Relaxed structures from a DFT study of SiH3SiHSiH3 adsorbed on Co/Si-terminated CoSi2(110)

They can include metastable forms and reference structures, such as a clean host or a free molecule. Learned potentials proposed many of the starting structures, and made any amorphous part.

A slab (Co30H7Si63), relaxed in rev-vdW-DF2 with the first 54 atoms held:
100
Lattice="11.3475 0 0 -3.7825 10.6985 0 0 0 25" pbc="T T F"
Co 0 0 6
Si 6.935 0.446 6
Si 9.456 1.337 6
Co 5.043 1.783 6
Si 0.63 2.229 6
Si 3.152 3.12 6
Co -1.261 3.566 6
Si 5.674 4.012 6
Si 8.195 4.904 6
Co 3.783 5.349 6
Si -0.63 5.795 6
Si 1.891 6.687 6
Co -2.522 7.132 6
Si 4.413 7.578 6
Si 6.935 8.47 6
Co 2.522 8.915 6
Si -1.891 9.361 6
Si 0.63 10.253 6
Si 1.261 0.446 7.891
Co 8.195 0.892 7.891
Si 3.783 1.337 7.891
Si 6.304 2.229 7.891
Co 1.891 2.675 7.891
Si 8.826 3.12 7.891
Si 0 4.012 7.891
Co 6.935 4.458 7.891
Si 2.522 4.904 7.891
Si 5.043 5.795 7.891
Co 0.63 6.241 7.891
Si 7.565 6.687 7.891
Si -1.261 7.578 7.891
Co 5.674 8.024 7.891
Si 1.261 8.47 7.891
Si 3.782 9.361 7.891
Co -0.63 9.807 7.891
Si 6.304 10.253 7.891
Co 0 0 9.783
Si 6.935 0.446 9.783
Si 9.456 1.337 9.783
Co 5.043 1.783 9.783
Si 0.63 2.229 9.783
Si 3.152 3.12 9.783
Co -1.261 3.566 9.783
Si 5.674 4.012 9.783
Si 8.195 4.904 9.783
Co 3.783 5.349 9.783
Si -0.63 5.795 9.783
Si 1.891 6.687 9.783
Co -2.522 7.132 9.783
Si 4.413 7.578 9.783
Si 6.935 8.47 9.783
Co 2.522 8.915 9.783
Si -1.891 9.361 9.783
Si 0.63 10.253 9.783
Co 8.201 0.878 11.605
Co 6.934 4.475 11.627
Co 5.676 8.044 11.618
Co -0.652 9.791 11.648
Si 1.231 0.432 11.701
Si 3.811 1.314 11.694
Si 6.311 2.23 11.695
Co 1.899 2.667 11.707
Si 8.827 3.099 11.652
Si -0.015 4.018 11.67
Si 2.526 4.918 11.691
Si 5.043 5.815 11.701
Co 0.615 6.251 11.705
Si 7.567 6.693 11.69
Si -1.3 7.547 11.697
Si 1.27 8.492 11.698
Si 3.767 9.36 11.714
Si 6.337 10.278 11.734
Si 0.524 2.242 13.468
Si 3.267 3.157 13.471
Co 10.047 3.569 13.526
Si -0.728 5.769 13.522
Si 1.958 6.72 13.507
Si 6.854 8.491 13.536
Si -1.868 9.332 13.48
Si 7.038 0.48 13.573
Si 9.391 1.328 13.568
Co 5.076 1.749 13.565
Si 5.743 4.002 13.584
Si 8.135 4.839 13.562
Co 3.813 5.371 13.561
Si 4.465 7.634 13.588
Co 2.512 8.954 13.588
Si 0.578 10.239 13.559
Co 11.336 0.025 13.712
Co 8.757 7.159 13.693
H 7.891 6.169 14.599
H 7.376 10.618 15.345
Si -2.356 10.293 15.566
Si -2.124 7.935 15.846
H 2.424 2.579 16.263
H -0.724 7.782 16.368
Si 2.496 1.22 16.881
H 8.312 7.351 16.889
H 3.921 0.826 17.075
H 1.804 1.253 18.206

A slab (Co30H7Si63), relaxed in rev-vdW-DF2 with the first 54 atoms held:
100
Lattice="11.3475 0 0 -3.7825 10.6985 0 0 0 25" pbc="T T F"
Co 0 0 6
Si 6.935 0.446 6
Si 9.456 1.337 6
Co 5.043 1.783 6
Si 0.63 2.229 6
Si 3.152 3.12 6
Co -1.261 3.566 6
Si 5.674 4.012 6
Si 8.195 4.904 6
Co 3.783 5.349 6
Si -0.63 5.795 6
Si 1.891 6.687 6
Co -2.522 7.132 6
Si 4.413 7.578 6
Si 6.935 8.47 6
Co 2.522 8.915 6
Si -1.891 9.361 6
Si 0.63 10.253 6
Si 1.261 0.446 7.891
Co 8.195 0.892 7.891
Si 3.783 1.337 7.891
Si 6.304 2.229 7.891
Co 1.891 2.675 7.891
Si 8.826 3.12 7.891
Si 0 4.012 7.891
Co 6.935 4.458 7.891
Si 2.522 4.904 7.891
Si 5.043 5.795 7.891
Co 0.63 6.241 7.891
Si 7.565 6.687 7.891
Si -1.261 7.578 7.891
Co 5.674 8.024 7.891
Si 1.261 8.47 7.891
Si 3.782 9.361 7.891
Co -0.63 9.807 7.891
Si 6.304 10.253 7.891
Co 0 0 9.783
Si 6.935 0.446 9.783
Si 9.456 1.337 9.783
Co 5.043 1.783 9.783
Si 0.63 2.229 9.783
Si 3.152 3.12 9.783
Co -1.261 3.566 9.783
Si 5.674 4.012 9.783
Si 8.195 4.904 9.783
Co 3.783 5.349 9.783
Si -0.63 5.795 9.783
Si 1.891 6.687 9.783
Co -2.522 7.132 9.783
Si 4.413 7.578 9.783
Si 6.935 8.47 9.783
Co 2.522 8.915 9.783
Si -1.891 9.361 9.783
Si 0.63 10.253 9.783
Co 8.215 0.885 11.636
Co 1.9 2.686 11.641
Co 5.68 8.034 11.647
Co -0.65 9.811 11.624
Si 1.24 0.447 11.722
Si 3.813 1.318 11.693
Si 6.272 2.17 11.747
Si 8.842 3.114 11.699
Si -0.012 4.014 11.674
Co 6.911 4.425 11.653
Si 2.546 4.939 11.682
Si 5.037 5.811 11.69
Co 0.65 6.245 11.687
Si 7.565 6.67 11.691
Si -1.272 7.569 11.681
Si 1.269 8.488 11.68
Si 3.766 9.38 11.674
Si 6.354 10.267 11.761
Si 3.164 3.173 13.424
Si 0.664 2.266 13.516
Si 5.705 3.942 13.535
Si 8.186 4.876 13.543
Si -0.671 5.775 13.508
Si 1.957 6.716 13.525
Co 2.534 8.925 13.549
Si -1.827 9.318 13.545
Si 6.992 0.466 13.594
Si 9.399 1.316 13.591
Co -1.246 3.542 13.568
Co 8.805 7.126 13.556
Si 4.47 7.662 13.599
Si 6.895 8.463 13.582
Si 0.586 10.15 13.554
Co 4.991 1.709 13.723
Co 3.829 5.338 13.678
Co 0.07 0.017 13.758
H 4.704 6.309 14.609
H 7.179 10.464 15.197
H 4.911 1.662 15.368
Si 3.264 1.985 15.436
Si 1.277 0.597 15.682
Si 3.151 4.401 15.736
H 1.75 4.633 16.213
H -2.054 10.131 16.517
H 0.536 1.52 16.609
H 4.094 4.82 16.827

A slab (Co30H7Si63), relaxed in rev-vdW-DF2 with the first 54 atoms held:
100
Lattice="11.3475 0 0 -3.7825 10.6985 0 0 0 25" pbc="T T F"
Co 0 0 6
Si 6.935 0.446 6
Si 9.456 1.337 6
Co 5.043 1.783 6
Si 0.63 2.229 6
Si 3.152 3.12 6
Co -1.261 3.566 6
Si 5.674 4.012 6
Si 8.195 4.904 6
Co 3.783 5.349 6
Si -0.63 5.795 6
Si 1.891 6.687 6
Co -2.522 7.132 6
Si 4.413 7.578 6
Si 6.935 8.47 6
Co 2.522 8.915 6
Si -1.891 9.361 6
Si 0.63 10.253 6
Si 1.261 0.446 7.891
Co 8.195 0.892 7.891
Si 3.783 1.337 7.891
Si 6.304 2.229 7.891
Co 1.891 2.675 7.891
Si 8.826 3.12 7.891
Si 0 4.012 7.891
Co 6.935 4.458 7.891
Si 2.522 4.904 7.891
Si 5.043 5.795 7.891
Co 0.63 6.241 7.891
Si 7.565 6.687 7.891
Si -1.261 7.578 7.891
Co 5.674 8.024 7.891
Si 1.261 8.47 7.891
Si 3.782 9.361 7.891
Co -0.63 9.807 7.891
Si 6.304 10.253 7.891
Co 0 0 9.783
Si 6.935 0.446 9.783
Si 9.456 1.337 9.783
Co 5.043 1.783 9.783
Si 0.63 2.229 9.783
Si 3.152 3.12 9.783
Co -1.261 3.566 9.783
Si 5.674 4.012 9.783
Si 8.195 4.904 9.783
Co 3.783 5.349 9.783
Si -0.63 5.795 9.783
Si 1.891 6.687 9.783
Co -2.522 7.132 9.783
Si 4.413 7.578 9.783
Si 6.935 8.47 9.783
Co 2.522 8.915 9.783
Si -1.891 9.361 9.783
Si 0.63 10.253 9.783
Co 1.876 2.674 11.616
Si 5.053 5.771 11.648
Co 0.639 6.24 11.621
Co -0.613 9.798 11.63
Si 1.27 0.441 11.691
Co 8.19 0.888 11.677
Si 3.778 1.353 11.663
Si 6.295 2.224 11.669
Si 8.851 3.116 11.707
Si -0.009 4.019 11.703
Co 6.952 4.463 11.682
Si 2.535 4.896 11.688
Si 7.586 6.696 11.701
Si -1.252 7.574 11.701
Co 5.65 8.028 11.741
Si 1.271 8.47 11.688
Si 3.744 9.387 11.682
Si 6.321 10.274 11.698
Si 9.469 1.35 13.534
Co 5.035 1.772 13.535
Si 3.137 3.11 13.515
Si 5.64 3.966 13.507
Si 8.26 4.923 13.505
Si 1.876 6.624 13.539
Si 4.278 7.546 13.456
Si 7.047 8.513 13.461
Co 0.031 0.033 13.57
Si 6.892 0.455 13.554
Si 0.698 2.268 13.552
Co -1.23 3.571 13.584
Co 3.836 5.321 13.581
Si -0.546 5.811 13.581
Co -2.474 7.149 13.575
Si -1.822 9.414 13.58
Si 0.565 10.279 13.568
Co 2.49 8.915 13.653
H 1.218 9.099 14.62
Si 4.723 6.299 15.48
Si 3.794 8.804 15.536
H 6.154 6.314 15.921
H 4.975 9.658 15.873
H 1.856 6.1 16.782
H 2.998 8.621 16.796
H 3.223 4.129 17.219
Si 3.219 5.622 17.155
H 3.609 6.184 18.485

A slab (Co30H7Si63), relaxed in rev-vdW-DF2 with the first 54 atoms held:
100
Lattice="11.3475 0 0 -3.7825 10.6985 0 0 0 25" pbc="T T F"
Co 0 0 6
Si 6.935 0.446 6
Si 9.456 1.337 6
Co 5.043 1.783 6
Si 0.63 2.229 6
Si 3.152 3.12 6
Co -1.261 3.566 6
Si 5.674 4.012 6
Si 8.195 4.904 6
Co 3.783 5.349 6
Si -0.63 5.795 6
Si 1.891 6.687 6
Co -2.522 7.132 6
Si 4.413 7.578 6
Si 6.935 8.47 6
Co 2.522 8.915 6
Si -1.891 9.361 6
Si 0.63 10.253 6
Si 1.261 0.446 7.891
Co 8.195 0.892 7.891
Si 3.783 1.337 7.891
Si 6.304 2.229 7.891
Co 1.891 2.675 7.891
Si 8.826 3.12 7.891
Si 0 4.012 7.891
Co 6.935 4.458 7.891
Si 2.522 4.904 7.891
Si 5.043 5.795 7.891
Co 0.63 6.241 7.891
Si 7.565 6.687 7.891
Si -1.261 7.578 7.891
Co 5.674 8.024 7.891
Si 1.261 8.47 7.891
Si 3.782 9.361 7.891
Co -0.63 9.807 7.891
Si 6.304 10.253 7.891
Co 0 0 9.783
Si 6.935 0.446 9.783
Si 9.456 1.337 9.783
Co 5.043 1.783 9.783
Si 0.63 2.229 9.783
Si 3.152 3.12 9.783
Co -1.261 3.566 9.783
Si 5.674 4.012 9.783
Si 8.195 4.904 9.783
Co 3.783 5.349 9.783
Si -0.63 5.795 9.783
Si 1.891 6.687 9.783
Co -2.522 7.132 9.783
Si 4.413 7.578 9.783
Si 6.935 8.47 9.783
Co 2.522 8.915 9.783
Si -1.891 9.361 9.783
Si 0.63 10.253 9.783
Co 1.895 2.661 11.633
Si 2.514 4.907 11.649
Co 5.672 8.025 11.625
Co -0.618 9.802 11.621
Si 1.26 0.427 11.713
Co 8.174 0.885 11.697
Si 3.792 1.342 11.681
Si 6.261 2.237 11.698
Si 8.832 3.125 11.688
Si 0.001 4.013 11.701
Co 6.928 4.442 11.664
Si 5.03 5.797 11.677
Co 0.626 6.257 11.666
Si 7.569 6.683 11.702
Si -1.278 7.591 11.713
Si 1.283 8.467 11.699
Si 3.759 9.327 11.699
Si 6.321 10.242 11.702
Si 6.862 0.415 13.466
Si 9.521 1.335 13.483
Si 5.639 4.001 13.534
Co 3.772 5.33 13.525
Si -0.64 5.8 13.534
Si 0.584 10.22 13.526
Si 0.67 2.252 13.57
Si 3.071 3.16 13.554
Co 10.077 3.558 13.56
Si 8.173 4.907 13.563
Si 1.895 6.662 13.561
Co 8.802 7.156 13.576
Si 4.449 7.542 13.553
Si 6.868 8.444 13.557
Si -1.802 9.383 13.588
Co -3.758 10.673 13.584
Co 5.005 1.756 13.678
Co 2.49 8.883 13.675
H 3.712 1.969 14.595
H 0.596 6.138 14.66
Si 3.308 10.14 15.644
Si 6.019 1.606 15.754
Si 1.851 8.284 15.761
H 7.168 2.503 16.113
H 4.706 9.902 16.126
H 0.496 8.545 16.334
H 2.519 7.204 16.557
H 5.053 1.67 16.902

A slab (Co30H7Si63), relaxed in rev-vdW-DF2 with the first 54 atoms held:
100
Lattice="11.3475 0 0 -3.7825 10.6985 0 0 0 25" pbc="T T F"
Co 0 0 6
Si 6.935 0.446 6
Si 9.456 1.337 6
Co 5.043 1.783 6
Si 0.63 2.229 6
Si 3.152 3.12 6
Co -1.261 3.566 6
Si 5.674 4.012 6
Si 8.195 4.904 6
Co 3.783 5.349 6
Si -0.63 5.795 6
Si 1.891 6.687 6
Co -2.522 7.132 6
Si 4.413 7.578 6
Si 6.935 8.47 6
Co 2.522 8.915 6
Si -1.891 9.361 6
Si 0.63 10.253 6
Si 1.261 0.446 7.891
Co 8.195 0.892 7.891
Si 3.783 1.337 7.891
Si 6.304 2.229 7.891
Co 1.891 2.675 7.891
Si 8.826 3.12 7.891
Si 0 4.012 7.891
Co 6.935 4.458 7.891
Si 2.522 4.904 7.891
Si 5.043 5.795 7.891
Co 0.63 6.241 7.891
Si 7.565 6.687 7.891
Si -1.261 7.578 7.891
Co 5.674 8.024 7.891
Si 1.261 8.47 7.891
Si 3.782 9.361 7.891
Co -0.63 9.807 7.891
Si 6.304 10.253 7.891
Co 0 0 9.783
Si 6.935 0.446 9.783
Si 9.456 1.337 9.783
Co 5.043 1.783 9.783
Si 0.63 2.229 9.783
Si 3.152 3.12 9.783
Co -1.261 3.566 9.783
Si 5.674 4.012 9.783
Si 8.195 4.904 9.783
Co 3.783 5.349 9.783
Si -0.63 5.795 9.783
Si 1.891 6.687 9.783
Co -2.522 7.132 9.783
Si 4.413 7.578 9.783
Si 6.935 8.47 9.783
Co 2.522 8.915 9.783
Si -1.891 9.361 9.783
Si 0.63 10.253 9.783
Co 8.227 0.915 11.641
Co 1.882 2.702 11.639
Co -0.643 9.808 11.633
Si 1.243 0.451 11.678
Si 3.768 1.341 11.662
Si 6.302 2.189 11.672
Si 8.877 3.128 11.729
Si -0.016 4.01 11.71
Si 2.543 4.913 11.719
Si 5.009 5.772 11.718
Co 0.638 6.239 11.659
Si 7.578 6.696 11.681
Si -1.267 7.581 11.665
Co 5.651 7.991 11.669
Si 1.261 8.489 11.658
Si 3.782 9.386 11.668
Si 6.313 10.234 11.684
Co 6.934 4.446 11.75
Si 6.932 0.468 13.536
Si 9.451 1.323 13.536
Co 5.003 1.753 13.529
Si 0.69 2.183 13.534
Si 5.607 3.933 13.51
Si 8.301 4.938 13.468
Si -0.602 5.843 13.514
Si 4.355 7.556 13.518
Si 6.951 8.46 13.517
Co 2.532 8.947 13.524
Si -1.889 9.366 13.504
Si 0.627 10.239 13.505
Si 3.08 3.015 13.635
Si 1.83 6.774 13.576
Co -2.495 7.138 13.565
Co 7.555 10.691 13.559
Co -1.204 3.575 13.735
Co 3.752 5.296 13.718
H 6.347 4.367 15.056
H 9.657 3.371 15.176
Si 2.061 5.18 15.302
Si 4.976 5.176 15.596
Si 0.011 3.991 15.671
H 5.693 6.32 16.24
H 0.331 2.788 16.512
H 4.67 4.152 16.646
H -0.63 4.988 16.601
H 2.416 5.81 16.634
